Relaxed surfaces of MgRhGa (P-3m1)

Miller indices refer to the conventional cell with roughly a = 4.3 Å, c = 5.5 Å. A slab's termination, or an adsorbate's site, needn't be the most stable one. Unless it was free, the lattice is the bulk crystal's, which may come from another functional.

A (0001) slab (12 Ga, 12 Mg and 12 Rh atoms), relaxed in r2SCAN:
36
Lattice="4.3613 0 0 0 7.5539 0 0 0 30.7776" pbc="T T F"
Mg 0 7.521 7.26
Ga 0 2.56 8.361
Ga 2.181 6.157 8.439
Rh 2.181 1.115 8.788
Rh 0 5.079 9.093
Mg 2.181 3.693 9.609
Mg 0 -0.001 9.948
Rh 0 2.54 10.937
Rh 2.181 6.248 11.098
Ga 2.181 1.24 11.331
Ga 0 5.019 11.602
Mg 2.181 3.689 12.55
Mg 0 0.03 12.656
Ga 2.181 6.213 13.813
Rh 2.181 1.216 13.95
Ga 0 2.55 13.955
Rh 0 5.045 14.359
Mg 0 0.094 15.411
Mg 2.181 3.683 15.366
Rh 2.181 6.286 16.419
Ga 2.181 1.227 16.822
Rh 0 2.561 16.828
Ga 0 5.118 16.964
Mg 2.181 3.747 18.122
Mg 0 0.088 18.228
Ga 2.181 6.312 19.175
Ga 0 2.537 19.446
Rh 0 5.083 19.68
Rh 2.181 1.237 19.84
Mg 2.181 3.778 20.83
Mg 0 0.084 21.169
Rh 2.181 6.252 21.684
Rh 0 2.662 21.989
Ga 0 5.174 22.339
Ga 2.181 1.217 22.417
Mg 2.181 3.81 23.517

A (0001) slab (6 Ga, 6 Mg and 6 Rh atoms), relaxed in r2SCAN with the first 8 atoms held:
18
Lattice="4.3613 0 0 -2.1806 3.777 0 0 0 29.5824" pbc="T T F"
Mg 0 0 11.454
Ga 0 2.518 12.649
Rh 2.181 1.259 13.067
Mg 0 0 14.194
Rh 0 2.518 15.32
Ga 2.181 1.259 15.738
Mg 0 0 16.933
Ga 0 2.518 18.128
Ga 0 2.518 7.316
Rh 2.181 1.259 7.953
Mg 0 0 8.561
Rh 0 2.518 9.919
Ga 2.181 1.259 10.406
Rh 2.181 1.259 18.465
Mg 0 0 19.671
Rh 0 2.518 20.97
Ga 2.181 1.259 21.097
Mg 0 0 22.396

A (01-12) slab (10 Ga, 10 Mg and 10 Rh atoms), relaxed in r2SCAN:
30
Lattice="4.3613 0 0 0 9.3319 0 0 0 23.6672" pbc="T T F"
Mg 2.181 6.255 7.095
Mg 0 1.565 7.187
Ga 2.181 3.333 7.272
Rh 0 7.92 7.574
Ga 2.181 9.078 7.648
Rh 0 4.439 7.748
Ga 0 6.322 9.437
Rh 2.181 1.667 9.476
Mg 0 0.056 9.626
Mg 2.181 4.723 9.607
Ga 0 2.934 9.826
Rh 2.181 7.606 9.833
Ga 2.181 0.104 11.595
Rh 0 4.714 11.696
Mg 2.181 3.057 11.834
Mg 0 7.723 11.834
Rh 0 1.4 11.972
Ga 2.181 6.011 12.072
Ga 0 3.181 13.841
Rh 2.181 7.841 13.834
Mg 0 6.059 14.042
Mg 2.181 1.392 14.06
Rh 2.181 4.448 14.192
Ga 0 9.125 14.23
Rh 0 1.675 15.919
Ga 2.181 6.369 16.019
Rh 0 7.527 16.094
Ga 2.181 2.781 16.395
Mg 0 4.55 16.481
Mg 2.181 9.192 16.572

A (10-12) slab (10 Ga, 10 Mg and 10 Rh atoms), relaxed in r2SCAN:
30
Lattice="4.3613 0 0 0 9.3319 0 0 0 24.3432" pbc="T T F"
Mg 0 1.547 7.448
Ga 0 4.341 7.426
Mg 2.181 6.31 7.538
Rh 2.181 9.186 7.671
Ga 0 8.121 7.999
Rh 2.181 3.713 8.418
Rh 0 5.929 9.34
Ga 2.181 1.402 9.516
Mg 2.181 7.895 9.889
Mg 0 3.173 9.964
Ga 2.181 5.218 10.474
Rh 0 0.574 10.668
Rh 2.181 2.921 11.607
Ga 0 7.55 11.606
Mg 2.181 0.16 12.172
Mg 0 4.826 12.172
Ga 0 2.102 12.737
Rh 2.181 6.73 12.737
Rh 0 9.077 13.675
Ga 2.181 4.433 13.869
Mg 0 6.479 14.379
Mg 2.181 1.757 14.454
Ga 2.181 8.25 14.827
Rh 0 3.723 15.003
Rh 2.181 5.938 15.925
Ga 0 1.53 16.344
Rh 2.181 0.465 16.672
Mg 2.181 3.341 16.806
Ga 0 5.31 16.917
Mg 0 8.104 16.895

A (10-13) slab (28 Ga, 28 Mg and 28 Rh atoms), relaxed in r2SCAN with the first 30 atoms held:
84
Lattice="8.7225 0 0 2.1806 12.5862 0 0 0 25.89" pbc="T T F"
Rh 2.181 10.928 11.219
Rh 6.542 10.928 11.219
Mg 2.181 8.171 11.301
Mg 6.542 8.171 11.301
Rh 2.181 5.413 11.382
Rh 6.542 5.413 11.382
Mg 2.181 0.178 12.123
Mg 6.542 0.178 12.123
Ga 2.181 2.965 12.103
Ga 6.542 2.965 12.103
Ga 4.361 9.977 12.143
Ga 8.723 9.977 12.143
Mg 4.361 4.771 12.945
Mg 8.723 4.771 12.945
Rh 4.361 7.528 12.863
Rh 8.723 7.528 12.863
Rh 4.361 2.013 13.027
Rh 8.723 2.013 13.027
Ga 2.181 12.151 13.747
Ga 6.542 12.151 13.747
Ga 2.181 6.576 13.787
Ga 6.542 6.576 13.787
Mg 2.181 9.364 13.767
Mg 6.542 9.364 13.767
Rh 2.181 4.128 14.508
Rh 6.542 4.128 14.508
Mg 2.181 1.37 14.589
Mg 6.542 1.37 14.589
Rh 4.361 11.199 14.671
Rh 8.723 11.199 14.671
Mg 4.364 10.344 7.287
Ga 6.54 0.306 7.354
Ga 2.176 0.527 7.381
Mg 4.383 2.432 7.836
Mg 8.7 2.435 7.834
Rh 6.495 12.349 8.306
Rh 2.221 12.354 8.316
Rh 8.715 5.237 8.494
Rh 4.369 5.272 8.495
Ga 2.187 4.16 8.625
Mg 2.157 7.027 8.562
Mg 6.566 7.017 8.564
Ga 6.534 4.124 8.656
Ga 2.101 9.861 8.846
Ga 6.617 9.858 8.85
Rh 6.541 1.685 9.525
Rh 2.182 1.768 9.572
Mg 8.72 11.443 9.584
Rh 4.358 8.833 9.666
Mg 4.361 11.533 9.733
Rh 8.722 8.814 9.869
Mg 8.722 3.549 10.431
Mg 4.361 3.56 10.424
Ga 4.361 0.84 10.565
Ga 8.721 0.841 10.574
Ga 8.724 6.43 10.561
Ga 4.359 6.465 10.557
Ga 4.363 3.076 15.333
Ga 8.721 3.112 15.329
Ga 4.361 8.701 15.325
Ga 8.724 8.7 15.316
Mg 4.361 5.981 15.466
Mg 8.723 5.992 15.459
Rh 8.723 0.727 16.021
Rh 4.365 0.708 16.224
Mg 6.542 10.594 16.157
Rh 6.541 7.773 16.318
Mg 2.183 10.684 16.306
Rh 2.181 7.856 16.365
Ga 4.286 12.269 17.04
Ga 8.803 12.266 17.044
Ga 2.189 5.417 17.234
Mg 2.156 2.524 17.326
Mg 6.566 2.515 17.328
Ga 6.535 5.381 17.265
Rh 4.354 4.269 17.395
Rh 8.731 4.304 17.396
Rh 4.408 9.778 17.584
Rh 8.682 9.773 17.574
Mg 4.34 7.109 18.054
Mg 8.745 7.106 18.056
Ga 6.546 9.014 18.509
Ga 2.183 9.235 18.536
Mg 6.54 11.783 18.603
